Relaxed structures from a DFT study of the aqueous cleavage of the Si-O bond of Si(CH3)(OH)2-OSi(OH)3 (a cluster model of a low-k organosilicate) by water (helped by H3PO4); 3 further explicit waters

They can include metastable forms and fragments. Learned potentials proposed many of the starting structures.

The reactants' complex (1 C, 19 H, 14 O, 1 P and 2 Si atoms, singlet), relaxed in B3LYP-D4 in a continuum of water:
37
pbc="F F F"
C -1.246 3.257 -1.484
Si -0.713 1.511 -1.258
O -0.816 0.743 -2.706
O 0.843 1.429 -0.724
O -1.685 0.762 -0.165
Si -2.141 -0.482 0.762
O -3.754 -0.628 0.558
O -1.721 -0.168 2.316
O -1.437 -1.889 0.304
O -0.644 -2.015 -2.354
O 0.629 -1.129 3.299
P 1.577 -0.9 2.038
O 3.017 -1.26 2.618
O 1.614 0.55 1.646
O 1.174 -1.883 0.957
O -0.407 2.092 2.727
O 2.73 0.236 -2.216
O 1.816 -2.024 -1.49
H -2.284 3.31 -1.85
H -1.186 3.801 -0.528
H -0.597 3.771 -2.211
H 3.608 0.437 -1.857
H 1.081 1.086 0.184
H -4.231 -1.32 1.04
H -1.377 0.756 2.503
H -0.482 -1.993 0.567
H -0.999 -2.69 -2.953
H -1.107 -2.125 -1.491
H -0.313 -0.904 3.084
H 3.153 -2.202 2.818
H -0.75 -0.239 -2.706
H 0.901 -2.079 -1.922
H 0.401 1.661 2.358
H -0.616 2.811 2.111
H 2.091 0.794 -1.699
H 2.243 -1.133 -1.798
H 1.629 -1.942 -0.478

The products' complex (1 C, 19 H, 14 O, 1 P and 2 Si atoms, singlet), relaxed in B3LYP-D4 in a continuum of water:
37
pbc="F F F"
C 4.554 0.709 0.242
Si 2.871 -0.021 0.209
O 2.861 -1.605 -0.307
O 2.134 0.063 1.696
O -0.495 2.667 1.711
Si -1.371 1.339 1.41
O -1.864 1.229 -0.151
O -2.68 1.464 2.378
O -0.538 -0.044 1.761
O -4.369 0.315 -0.864
O -1.557 -2.696 -2.117
P -0.531 -1.934 -1.245
O -0.971 -2.145 0.251
O 0.785 -2.751 -1.506
O -0.361 -0.474 -1.553
O -4.003 -2.173 -1.82
O 1.891 0.769 -0.83
O 1.198 3.379 -0.222
H 4.505 1.774 0.518
H 5.184 0.19 0.983
H 5.035 0.621 -0.744
H 3.34 -2.274 0.208
H 2.61 -0.222 2.492
H -1.321 0.645 -0.746
H -3.312 0.73 2.408
H 0.453 0.006 1.831
H -3.504 0.682 -0.566
H -4.936 0.337 -0.077
H -2.568 -2.464 -1.977
H -0.801 -1.361 0.865
H 1.604 -2.354 -1.085
H -4.147 -1.264 -1.435
H -4.398 -2.792 -1.186
H 1.988 3.844 0.093
H 1.046 0.338 -1.134
H 0.151 2.981 1.018
H 1.517 2.492 -0.51
